Relaxed surfaces of Mn3MgAu2Te12 (P2/m)

Miller indices refer to the conventional cell with roughly a = 5.7 Å, b = 4.1 Å, c = 22.3 Å, beta = 90.3°. A slab's termination, or an adsorbate's site, needn't be the most stable one. Unless it was free, the lattice is the bulk crystal's, which may come from another functional.

A (100) slab (4 Au, 2 Mg, 6 Mn and 24 Te atoms, net moment 18.1 μB), relaxed in RPBE with the first 22 atoms held:
36
Lattice="4.1459 0 0 0 22.7484 0 0 0 24.8647" pbc="T T F"
Te 0 9.832 6.876
Te 2.073 7.063 7.143
Te 2.073 22.428 7.125
Te 2.073 14.381 7.173
Te 0 2.436 7.669
Te 0 17.41 7.83
Mg 2.073 11.578 7.951
Au 2.073 3.908 8.74
Mn 0 7.843 8.684
Mn 0 0 8.821
Au 2.073 18.841 8.902
Mn 0 14.905 8.958
Te 0 5.368 9.798
Te 0 12.389 9.919
Te 0 20.306 9.955
Te 2.073 8.611 10.446
Te 2.073 0.795 10.532
Te 2.073 15.727 10.633
Mg 2.073 11.352 11.732
Te 2.073 6.977 12.832
Te 2.073 21.91 12.932
Te 2.073 14.094 13.019
Te 0 2.399 13.596
Te 0 10.357 13.581
Te 0 17.303 13.723
Mn 0 7.783 14.517
Au 2.073 3.863 14.616
Mn 0 22.658 14.632
Mn 0 14.804 14.764
Au 2.073 18.736 14.788
Te 0 5.337 15.652
Te 0 12.322 15.668
Te 0 20.218 15.82
Te 2.073 8.129 16.209
Te 2.073 0.241 16.325
Te 2.073 15.219 16.432

A (100) slab (4 Au, 2 Mg, 6 Mn and 24 Te atoms, net moment 18.2 μB), relaxed in RPBE with the first 24 atoms held:
36
Lattice="4.1459 0 0 0 22.7484 0 0 0 24.8647" pbc="T T F"
Te 2.073 15.277 5.957
Te 2.073 0.275 6.058
Te 2.073 8.1 6.149
Te 0 20.238 6.572
Te 0 12.357 6.706
Te 0 5.31 6.752
Mn 0 14.84 7.623
Au 2.073 18.762 7.619
Au 2.073 3.855 7.817
Mn 0 7.776 7.845
Mn 0 22.682 7.752
Te 0 17.337 8.698
Te 0 10.367 8.771
Te 0 2.399 8.855
Te 2.073 14.094 9.346
Te 2.073 21.91 9.433
Te 2.073 6.977 9.533
Mg 2.073 11.352 10.633
Te 2.073 15.727 11.732
Te 2.073 0.795 11.832
Te 2.073 8.611 11.919
Te 0 12.389 12.446
Te 0 20.306 12.41
Te 0 5.368 12.567
Mn 0 14.908 13.442
Mn 0 0.026 13.516
Au 2.073 18.852 13.459
Au 2.073 3.937 13.665
Mn 0 7.783 13.754
Mg 2.073 11.562 14.413
Te 0 17.423 14.539
Te 0 2.445 14.712
Te 2.073 14.365 15.212
Te 2.073 22.439 15.215
Te 2.073 7.008 15.28
Te 0 9.819 15.494

A (100) slab with H added as an adsorbate (8 Au, 1 H, 4 Mg, 12 Mn and 48 Te atoms, net moment 36.7 μB), relaxed in RPBE with the first 44 atoms held:
73
Lattice="8.2918 0 0 0 22.7484 0 0 0 24.8647" pbc="T T F"
Te 0 9.832 6.876
Te 4.146 9.832 6.876
Te 2.073 7.063 7.143
Te 6.219 7.063 7.143
Te 2.073 22.428 7.125
Te 6.219 22.428 7.125
Te 2.073 14.381 7.173
Te 6.219 14.381 7.173
Te 0 2.436 7.669
Te 4.146 2.436 7.669
Te 0 17.41 7.83
Te 4.146 17.41 7.83
Mg 2.073 11.578 7.951
Mg 6.219 11.578 7.951
Au 2.073 3.908 8.74
Au 6.219 3.908 8.74
Mn 0 7.843 8.684
Mn 4.146 7.843 8.684
Mn 0 0 8.821
Mn 4.146 0 8.821
Au 2.073 18.841 8.902
Au 6.219 18.841 8.902
Mn 0 14.905 8.958
Mn 4.146 14.905 8.958
Te 0 5.368 9.798
Te 4.146 5.368 9.798
Te 0 12.389 9.919
Te 4.146 12.389 9.919
Te 0 20.306 9.955
Te 4.146 20.306 9.955
Te 2.073 8.611 10.446
Te 6.219 8.611 10.446
Te 2.073 0.795 10.532
Te 6.219 0.795 10.532
Te 2.073 15.727 10.633
Te 6.219 15.727 10.633
Mg 2.073 11.352 11.732
Mg 6.219 11.352 11.732
Te 2.073 6.977 12.832
Te 6.219 6.977 12.832
Te 2.073 21.91 12.932
Te 6.219 21.91 12.932
Te 2.073 14.094 13.019
Te 6.219 14.094 13.019
Te -0.001 2.416 13.549
Te 4.146 2.416 13.549
Te 0.004 10.347 13.598
Te 4.142 10.347 13.598
Te 4.151 17.274 13.864
Te 8.287 17.274 13.864
Mn 0 7.772 14.526
Mn 4.146 7.772 14.526
Au 2.073 3.869 14.582
Au 6.219 3.873 14.579
Mn 0 22.686 14.624
Mn 4.146 22.686 14.624
Mn 4.195 14.745 14.81
Mn 8.242 14.745 14.81
Au 2.073 18.743 14.875
Au 6.219 18.751 14.873
Te 0.002 5.324 15.643
Te 4.144 5.324 15.643
Te 4.632 12.296 15.689
Te 7.805 12.296 15.689
Te 4.148 20.268 15.854
Te 8.289 20.268 15.854
Te 2.073 8.104 16.224
Te 6.219 8.128 16.217
Te 2.073 0.286 16.32
Te 6.219 0.285 16.322
Te 6.219 15.075 16.614
Te 2.073 15.261 16.579
H 2.073 13.818 17.459

A (100) slab with H added as an adsorbate (8 Au, 1 H, 4 Mg, 12 Mn and 48 Te atoms, net moment 36 μB), relaxed in RPBE with the first 48 atoms held:
73
Lattice="8.2918 0 0 0 22.7484 0 0 0 24.8647" pbc="T T F"
Te 2.073 15.277 5.957
Te 6.219 15.277 5.957
Te 2.073 0.275 6.058
Te 6.219 0.275 6.058
Te 2.073 8.1 6.149
Te 6.219 8.1 6.149
Te 0 20.238 6.572
Te 4.146 20.238 6.572
Te 0 12.357 6.706
Te 4.146 12.357 6.706
Te 0 5.31 6.752
Te 4.146 5.31 6.752
Mn 0 14.84 7.623
Mn 4.146 14.84 7.623
Au 2.073 18.762 7.619
Au 6.219 18.762 7.619
Au 2.073 3.855 7.817
Au 6.219 3.855 7.817
Mn 0 7.776 7.845
Mn 4.146 7.776 7.845
Mn 0 22.682 7.752
Mn 4.146 22.682 7.752
Te 0 17.337 8.698
Te 4.146 17.337 8.698
Te 0 10.367 8.771
Te 4.146 10.367 8.771
Te 0 2.399 8.855
Te 4.146 2.399 8.855
Te 2.073 14.094 9.346
Te 6.219 14.094 9.346
Te 2.073 21.91 9.433
Te 6.219 21.91 9.433
Te 2.073 6.977 9.533
Te 6.219 6.977 9.533
Mg 2.073 11.352 10.633
Mg 6.219 11.352 10.633
Te 2.073 15.727 11.732
Te 6.219 15.727 11.732
Te 2.073 0.795 11.832
Te 6.219 0.795 11.832
Te 2.073 8.611 11.919
Te 6.219 8.611 11.919
Te 0 12.389 12.446
Te 4.146 12.389 12.446
Te 0 20.306 12.41
Te 4.146 20.306 12.41
Te 0 5.368 12.567
Te 4.146 5.368 12.567
Mn 0.002 14.906 13.434
Mn 4.144 14.906 13.433
Mn 4.15 0.009 13.515
Mn 8.288 0.009 13.515
Au 2.073 18.85 13.455
Au 6.219 18.85 13.454
Au 2.073 3.854 13.563
Au 6.219 3.918 13.634
Mn 4.149 7.768 13.837
Mn 8.291 7.767 13.838
Mg 2.073 11.572 14.431
Mg 6.22 11.597 14.418
Te 0 17.42 14.532
Te 4.146 17.42 14.532
Te 4.152 2.428 14.68
Te 8.286 2.428 14.68
Te 2.073 14.387 15.206
Te 6.219 14.396 15.208
Te 2.073 22.418 15.206
Te 6.219 22.427 15.22
H 2.078 5.357 15.274
Te 6.219 7.022 15.377
Te 4.182 9.895 15.484
Te 8.257 9.894 15.486
Te 2.076 7.037 15.604

A (100) slab with H added as an adsorbate (8 Au, 1 H, 4 Mg, 12 Mn and 48 Te atoms, net moment 37.1 μB), relaxed in RPBE with the first 48 atoms held:
73
Lattice="8.2918 0 0 0 22.7484 0 0 0 24.8647" pbc="T T F"
Te 2.073 15.277 5.957
Te 6.219 15.277 5.957
Te 2.073 0.275 6.058
Te 6.219 0.275 6.058
Te 2.073 8.1 6.149
Te 6.219 8.1 6.149
Te 0 20.238 6.572
Te 4.146 20.238 6.572
Te 0 12.357 6.706
Te 4.146 12.357 6.706
Te 0 5.31 6.752
Te 4.146 5.31 6.752
Mn 0 14.84 7.623
Mn 4.146 14.84 7.623
Au 2.073 18.762 7.619
Au 6.219 18.762 7.619
Au 2.073 3.855 7.817
Au 6.219 3.855 7.817
Mn 0 7.776 7.845
Mn 4.146 7.776 7.845
Mn 0 22.682 7.752
Mn 4.146 22.682 7.752
Te 0 17.337 8.698
Te 4.146 17.337 8.698
Te 0 10.367 8.771
Te 4.146 10.367 8.771
Te 0 2.399 8.855
Te 4.146 2.399 8.855
Te 2.073 14.094 9.346
Te 6.219 14.094 9.346
Te 2.073 21.91 9.433
Te 6.219 21.91 9.433
Te 2.073 6.977 9.533
Te 6.219 6.977 9.533
Mg 2.073 11.352 10.633
Mg 6.219 11.352 10.633
Te 2.073 15.727 11.732
Te 6.219 15.727 11.732
Te 2.073 0.795 11.832
Te 6.219 0.795 11.832
Te 2.073 8.611 11.919
Te 6.219 8.611 11.919
Te 0 12.389 12.446
Te 4.146 12.389 12.446
Te 0 20.306 12.41
Te 4.146 20.306 12.41
Te 0 5.368 12.567
Te 4.146 5.368 12.567
Mn 4.148 14.904 13.444
Mn 8.29 14.904 13.444
Au 2.073 18.83 13.436
Au 6.219 18.853 13.459
Mn 4.166 0.029 13.55
Mn 8.272 0.029 13.55
Au 6.219 3.931 13.648
Au 2.073 3.95 13.671
Mn 4.15 7.789 13.757
Mn 8.288 7.789 13.757
Mg 2.073 11.569 14.413
Mg 6.219 11.567 14.411
Te 4.149 17.419 14.534
Te 8.289 17.419 14.534
Te 4.16 2.471 14.709
Te 8.278 2.471 14.709
Te 2.073 14.366 15.216
Te 6.219 14.364 15.219
Te 2.073 7.026 15.29
Te 6.219 7.02 15.299
Te 2.073 22.032 15.299
Te 6.219 22.465 15.269
Te 0 9.822 15.497
Te 4.146 9.822 15.497
H 2.073 0.582 16.382

A (100) slab (8 Au, 4 Mg, 12 Mn and 48 Te atoms, net moment 36.6 μB), relaxed in RPBE with the first 48 atoms held:
72
Lattice="8.2918 0 0 0 22.7484 0 0 0 24.8647" pbc="T T F"
Te 2.073 15.277 5.957
Te 6.219 15.277 5.957
Te 2.073 0.275 6.058
Te 6.219 0.275 6.058
Te 2.073 8.1 6.149
Te 6.219 8.1 6.149
Te 0 20.238 6.572
Te 4.146 20.238 6.572
Te 0 12.357 6.706
Te 4.146 12.357 6.706
Te 0 5.31 6.752
Te 4.146 5.31 6.752
Mn 0 14.84 7.623
Mn 4.146 14.84 7.623
Au 2.073 18.762 7.619
Au 6.219 18.762 7.619
Au 2.073 3.855 7.817
Au 6.219 3.855 7.817
Mn 0 7.776 7.845
Mn 4.146 7.776 7.845
Mn 0 22.682 7.752
Mn 4.146 22.682 7.752
Te 0 17.337 8.698
Te 4.146 17.337 8.698
Te 0 10.367 8.771
Te 4.146 10.367 8.771
Te 0 2.399 8.855
Te 4.146 2.399 8.855
Te 2.073 14.094 9.346
Te 6.219 14.094 9.346
Te 2.073 21.91 9.433
Te 6.219 21.91 9.433
Te 2.073 6.977 9.533
Te 6.219 6.977 9.533
Mg 2.073 11.352 10.633
Mg 6.219 11.352 10.633
Te 2.073 15.727 11.732
Te 6.219 15.727 11.732
Te 2.073 0.795 11.832
Te 6.219 0.795 11.832
Te 2.073 8.611 11.919
Te 6.219 8.611 11.919
Te 0 12.389 12.446
Te 4.146 12.389 12.446
Te 0 20.306 12.41
Te 4.146 20.306 12.41
Te 0 5.368 12.567
Te 4.146 5.368 12.567
Mn 0 14.909 13.448
Mn 4.146 14.909 13.448
Mn 0 0.027 13.517
Mn 4.147 0.027 13.519
Au 2.073 18.854 13.46
Au 6.218 18.854 13.46
Au 2.072 3.937 13.657
Au 6.218 3.941 13.668
Mn 0.003 7.782 13.761
Mn 4.145 7.783 13.761
Mg 2.072 11.577 14.412
Mg 6.218 11.573 14.409
Te 0 17.427 14.541
Te 4.146 17.427 14.541
Te 4.144 2.452 14.712
Te 8.291 2.452 14.712
Te 2.073 14.374 15.216
Te 6.218 14.372 15.215
Te 2.073 22.443 15.217
Te 6.22 22.443 15.219
Te 2.074 7.025 15.295
Te 6.22 7.014 15.293
Te -0.001 9.817 15.495
Te 4.141 9.818 15.494

A (100) slab with CO added as an adsorbate (8 Au, 1 C, 4 Mg, 12 Mn, 1 O and 48 Te atoms, net moment 37.5 μB), relaxed in RPBE with the first 44 atoms held:
74
Lattice="8.2918 0 0 0 22.7484 0 0 0 24.8647" pbc="T T F"
Te 0 9.832 6.876
Te 4.146 9.832 6.876
Te 2.073 7.063 7.143
Te 6.219 7.063 7.143
Te 2.073 22.428 7.125
Te 6.219 22.428 7.125
Te 2.073 14.381 7.173
Te 6.219 14.381 7.173
Te 0 2.436 7.669
Te 4.146 2.436 7.669
Te 0 17.41 7.83
Te 4.146 17.41 7.83
Mg 2.073 11.578 7.951
Mg 6.219 11.578 7.951
Au 2.073 3.908 8.74
Au 6.219 3.908 8.74
Mn 0 7.843 8.684
Mn 4.146 7.843 8.684
Mn 0 0 8.821
Mn 4.146 0 8.821
Au 2.073 18.841 8.902
Au 6.219 18.841 8.902
Mn 0 14.905 8.958
Mn 4.146 14.905 8.958
Te 0 5.368 9.798
Te 4.146 5.368 9.798
Te 0 12.389 9.919
Te 4.146 12.389 9.919
Te 0 20.306 9.955
Te 4.146 20.306 9.955
Te 2.073 8.611 10.446
Te 6.219 8.611 10.446
Te 2.073 0.795 10.532
Te 6.219 0.795 10.532
Te 2.073 15.727 10.633
Te 6.219 15.727 10.633
Mg 2.073 11.352 11.732
Mg 6.219 11.352 11.732
Te 2.073 6.977 12.832
Te 6.219 6.977 12.832
Te 2.073 21.91 12.932
Te 6.219 21.91 12.932
Te 2.073 14.094 13.019
Te 6.219 14.094 13.019
Te 0 2.42 13.535
Te 4.146 2.42 13.535
Te 4.147 10.332 13.606
Te 8.291 10.332 13.606
Te 0.001 17.289 13.963
Te 4.145 17.289 13.963
Mn -0.001 7.76 14.529
Mn 4.146 7.76 14.528
Au 2.073 3.867 14.578
Au 6.218 3.869 14.576
Mn 0.001 22.696 14.621
Mn 4.145 22.696 14.621
Mn 4.202 14.736 14.814
Mn 8.236 14.736 14.814
Au 6.219 18.77 14.948
Au 2.073 18.749 14.977
Te 0.002 5.314 15.647
Te 4.143 5.314 15.648
Te 4.726 12.25 15.743
Te 7.711 12.25 15.743
Te 4.148 20.303 15.904
Te 8.29 20.303 15.904
Te 2.073 8.086 16.227
Te 6.219 8.134 16.219
Te 2.073 0.319 16.317
Te 6.219 0.319 16.315
Te 2.073 14.465 16.475
Te 6.219 15.057 16.653
O 6.01 5.112 20.134
C 6.292 6.046 20.723

A (100) slab with CO added as an adsorbate (8 Au, 1 C, 4 Mg, 12 Mn, 1 O and 48 Te atoms, net moment 36.5 μB), relaxed in RPBE with the first 48 atoms held:
74
Lattice="8.2918 0 0 0 22.7484 0 0 0 24.8647" pbc="T T F"
Te 2.073 15.277 5.957
Te 6.219 15.277 5.957
Te 2.073 0.275 6.058
Te 6.219 0.275 6.058
Te 2.073 8.1 6.149
Te 6.219 8.1 6.149
Te 0 20.238 6.572
Te 4.146 20.238 6.572
Te 0 12.357 6.706
Te 4.146 12.357 6.706
Te 0 5.31 6.752
Te 4.146 5.31 6.752
Mn 0 14.84 7.623
Mn 4.146 14.84 7.623
Au 2.073 18.762 7.619
Au 6.219 18.762 7.619
Au 2.073 3.855 7.817
Au 6.219 3.855 7.817
Mn 0 7.776 7.845
Mn 4.146 7.776 7.845
Mn 0 22.682 7.752
Mn 4.146 22.682 7.752
Te 0 17.337 8.698
Te 4.146 17.337 8.698
Te 0 10.367 8.771
Te 4.146 10.367 8.771
Te 0 2.399 8.855
Te 4.146 2.399 8.855
Te 2.073 14.094 9.346
Te 6.219 14.094 9.346
Te 2.073 21.91 9.433
Te 6.219 21.91 9.433
Te 2.073 6.977 9.533
Te 6.219 6.977 9.533
Mg 2.073 11.352 10.633
Mg 6.219 11.352 10.633
Te 2.073 15.727 11.732
Te 6.219 15.727 11.732
Te 2.073 0.795 11.832
Te 6.219 0.795 11.832
Te 2.073 8.611 11.919
Te 6.219 8.611 11.919
Te 0 12.389 12.446
Te 4.146 12.389 12.446
Te 0 20.306 12.41
Te 4.146 20.306 12.41
Te 0 5.368 12.567
Te 4.146 5.368 12.567
Mn 0 14.908 13.444
Mn 4.146 14.908 13.444
Mn 0 0.025 13.517
Mn 4.146 0.025 13.517
Au 2.073 18.853 13.46
Au 6.219 18.853 13.46
Au 2.073 3.936 13.664
Au 6.219 3.936 13.664
Mn 0 7.784 13.754
Mn 4.146 7.784 13.754
Mg 2.071 11.563 14.414
Mg 6.217 11.564 14.414
Te 0 17.424 14.541
Te 4.146 17.424 14.541
Te 0 2.445 14.712
Te 4.146 2.445 14.712
Te 2.073 14.366 15.215
Te 6.218 14.367 15.214
Te 2.073 22.441 15.218
Te 6.219 22.441 15.218
Te 2.074 7.011 15.282
Te 6.219 7.009 15.281
Te 4.142 9.817 15.495
Te 8.288 9.817 15.496
O 1.209 17.691 19.145
C 0.721 16.694 19.403

A (100) slab with CO added as an adsorbate (8 Au, 1 C, 4 Mg, 12 Mn, 1 O and 48 Te atoms, net moment 35 μB), relaxed in RPBE with the first 44 atoms held:
74
Lattice="8.2918 0 0 0 22.7484 0 0 0 24.8647" pbc="T T F"
Te 0 9.832 6.876
Te 4.146 9.832 6.876
Te 2.073 7.063 7.143
Te 6.219 7.063 7.143
Te 2.073 22.428 7.125
Te 6.219 22.428 7.125
Te 2.073 14.381 7.173
Te 6.219 14.381 7.173
Te 0 2.436 7.669
Te 4.146 2.436 7.669
Te 0 17.41 7.83
Te 4.146 17.41 7.83
Mg 2.073 11.578 7.951
Mg 6.219 11.578 7.951
Au 2.073 3.908 8.74
Au 6.219 3.908 8.74
Mn 0 7.843 8.684
Mn 4.146 7.843 8.684
Mn 0 0 8.821
Mn 4.146 0 8.821
Au 2.073 18.841 8.902
Au 6.219 18.841 8.902
Mn 0 14.905 8.958
Mn 4.146 14.905 8.958
Te 0 5.368 9.798
Te 4.146 5.368 9.798
Te 0 12.389 9.919
Te 4.146 12.389 9.919
Te 0 20.306 9.955
Te 4.146 20.306 9.955
Te 2.073 8.611 10.446
Te 6.219 8.611 10.446
Te 2.073 0.795 10.532
Te 6.219 0.795 10.532
Te 2.073 15.727 10.633
Te 6.219 15.727 10.633
Mg 2.073 11.352 11.732
Mg 6.219 11.352 11.732
Te 2.073 6.977 12.832
Te 6.219 6.977 12.832
Te 2.073 21.91 12.932
Te 6.219 21.91 12.932
Te 2.073 14.094 13.019
Te 6.219 14.094 13.019
Te 0.001 2.297 13.501
Te 4.147 2.367 13.47
Te 4.149 10.338 13.619
Te 8.289 10.334 13.6
Te 0.004 17.187 13.758
Te 4.15 17.259 13.822
Mn 4.146 22.627 14.435
Au 2.07 3.836 14.473
Au 6.226 3.837 14.472
Mn 4.147 7.753 14.533
Mn 8.29 7.763 14.516
Mn 4.206 14.747 14.816
Mn 8.243 14.728 14.755
Au 2.033 18.688 14.792
Au 6.266 18.712 14.761
Mn 0.003 0.087 14.939
Te 0.004 5.275 15.551
Te 4.146 5.272 15.565
Te 4.749 12.265 15.745
Te 7.742 12.267 15.728
Te 4.151 20.198 15.703
Te 0.001 20.228 15.811
Te 2.057 8.049 16.225
Te 6.234 8.097 16.218
C 0 1.311 16.265
Te 2.317 22.721 16.35
Te 5.975 22.723 16.349
Te 2.059 14.515 16.455
Te 6.258 15.094 16.611
O 0 2.131 17.113

A (100) slab (8 Au, 4 Mg, 12 Mn and 48 Te atoms, net moment 37.5 μB), relaxed in RPBE with the first 44 atoms held:
72
Lattice="8.2918 0 0 0 22.7484 0 0 0 24.8647" pbc="T T F"
Te 0 9.832 6.876
Te 4.146 9.832 6.876
Te 2.073 7.063 7.143
Te 6.219 7.063 7.143
Te 2.073 22.428 7.125
Te 6.219 22.428 7.125
Te 2.073 14.381 7.173
Te 6.219 14.381 7.173
Te 0 2.436 7.669
Te 4.146 2.436 7.669
Te 0 17.41 7.83
Te 4.146 17.41 7.83
Mg 2.073 11.578 7.951
Mg 6.219 11.578 7.951
Au 2.073 3.908 8.74
Au 6.219 3.908 8.74
Mn 0 7.843 8.684
Mn 4.146 7.843 8.684
Mn 0 0 8.821
Mn 4.146 0 8.821
Au 2.073 18.841 8.902
Au 6.219 18.841 8.902
Mn 0 14.905 8.958
Mn 4.146 14.905 8.958
Te 0 5.368 9.798
Te 4.146 5.368 9.798
Te 0 12.389 9.919
Te 4.146 12.389 9.919
Te 0 20.306 9.955
Te 4.146 20.306 9.955
Te 2.073 8.611 10.446
Te 6.219 8.611 10.446
Te 2.073 0.795 10.532
Te 6.219 0.795 10.532
Te 2.073 15.727 10.633
Te 6.219 15.727 10.633
Mg 2.073 11.352 11.732
Mg 6.219 11.352 11.732
Te 2.073 6.977 12.832
Te 6.219 6.977 12.832
Te 2.073 21.91 12.932
Te 6.219 21.91 12.932
Te 2.073 14.094 13.019
Te 6.219 14.094 13.019
Te 0 2.42 13.535
Te 4.146 2.42 13.535
Te 4.147 10.332 13.606
Te 8.291 10.332 13.606
Te 0.001 17.289 13.963
Te 4.145 17.289 13.963
Mn -0.001 7.76 14.529
Mn 4.146 7.76 14.528
Au 2.073 3.867 14.578
Au 6.218 3.869 14.576
Mn 0.001 22.696 14.621
Mn 4.145 22.696 14.621
Mn 4.202 14.736 14.814
Mn 8.236 14.736 14.814
Au 6.219 18.77 14.948
Au 2.073 18.749 14.977
Te 0.002 5.314 15.647
Te 4.143 5.314 15.648
Te 4.726 12.25 15.743
Te 7.711 12.25 15.743
Te 4.148 20.303 15.904
Te 8.29 20.303 15.904
Te 2.073 8.086 16.227
Te 6.219 8.134 16.219
Te 2.073 0.319 16.317
Te 6.219 0.319 16.315
Te 2.073 14.465 16.475
Te 6.219 15.057 16.653
